Relaxed structures from a DFT study of the reaction RuF4* → RuF3* + F* on Al-terminated RuAl(100) precovered with 7.4 C per nm²

They can include metastable forms and reference structures, such as a clean host or a free molecule. Learned potentials proposed many of the starting structures, and made any amorphous part.

A slab (Al48C8Ru36), relaxed in rev-vdW-DF2 with the first 48 atoms held:
92
Lattice="10.7907 0 0 -4.1503 9.9606 0 0 0 25" pbc="T T F"
Al 0 0 6
Al 4.15 0.83 6
Al 8.3 1.66 6
Al 1.66 2.49 6
Al 5.81 3.32 6
Al -0.83 4.15 6
Al 3.32 4.98 6
Al 7.471 5.81 6
Al 0.83 6.64 6
Al 4.98 7.471 6
Al -1.66 8.3 6
Al 2.49 9.131 6
Ru 2.075 0.415 7.496
Ru 6.225 1.245 7.496
Ru -0.415 2.075 7.496
Ru 3.735 2.905 7.496
Ru 7.886 3.735 7.496
Ru 1.245 4.565 7.496
Ru 5.395 5.395 7.496
Ru -1.245 6.225 7.496
Ru 2.905 7.056 7.496
Ru 7.055 7.886 7.496
Ru 0.415 8.716 7.496
Ru 4.565 9.546 7.496
Al 0 0 8.993
Al 4.15 0.83 8.993
Al 8.3 1.66 8.993
Al 1.66 2.49 8.993
Al 5.81 3.32 8.993
Al -0.83 4.15 8.993
Al 3.32 4.98 8.993
Al 7.471 5.81 8.993
Al 0.83 6.64 8.993
Al 4.98 7.471 8.993
Al -1.66 8.3 8.993
Al 2.49 9.131 8.993
Ru 2.075 0.415 10.489
Ru 6.225 1.245 10.489
Ru -0.415 2.075 10.489
Ru 3.735 2.905 10.489
Ru 7.886 3.735 10.489
Ru 1.245 4.565 10.489
Ru 5.395 5.395 10.489
Ru -1.245 6.225 10.489
Ru 2.905 7.056 10.489
Ru 7.055 7.886 10.489
Ru 0.415 8.716 10.489
Ru 4.565 9.546 10.489
Al 1.665 2.494 11.703
Al 5.786 3.335 11.842
Al 4.97 7.459 11.776
Al 3.336 4.973 11.949
Al 4.149 0.845 11.958
Al 8.318 1.622 12.006
Al -0.882 4.173 11.972
Al 7.494 5.788 11.995
Al 0.819 6.656 11.989
Al -1.658 8.291 11.985
Al 2.506 9.136 12.005
Al 6.615 9.96 11.965
Ru 2.045 0.503 13.442
Ru 1.222 4.51 13.468
Ru 3.018 7.03 13.479
Ru 6.924 7.833 13.509
Ru 3.658 2.914 13.591
Ru 7.81 3.657 13.585
Ru 0.436 8.794 13.559
Ru 6.139 1.294 13.713
Ru -0.33 2.106 13.658
C 1.678 2.507 13.681
Ru 5.395 5.298 13.672
Ru -1.258 6.285 13.678
Ru 4.573 9.48 13.735
C 4.999 7.421 13.824
C 5.789 3.258 13.938
Al 8.371 1.624 14.918
Al -0.872 4.196 14.861
Al 0.881 6.652 14.912
Al -1.735 8.415 14.942
Al -4.065 9.881 14.997
C 5.322 0.008 15.096
Al 7.536 5.815 15.071
Al 2.911 4.883 15.218
Al 2.678 8.794 15.274
Al 3.741 1.015 15.502
Al 1.544 2.223 15.743
C 1.907 0.226 15.789
C 2.695 6.83 15.804
Al 4.67 6.892 15.824
C 3.415 3.008 15.917
Al 5.259 3.691 15.896
C 5.93 5.478 16.122
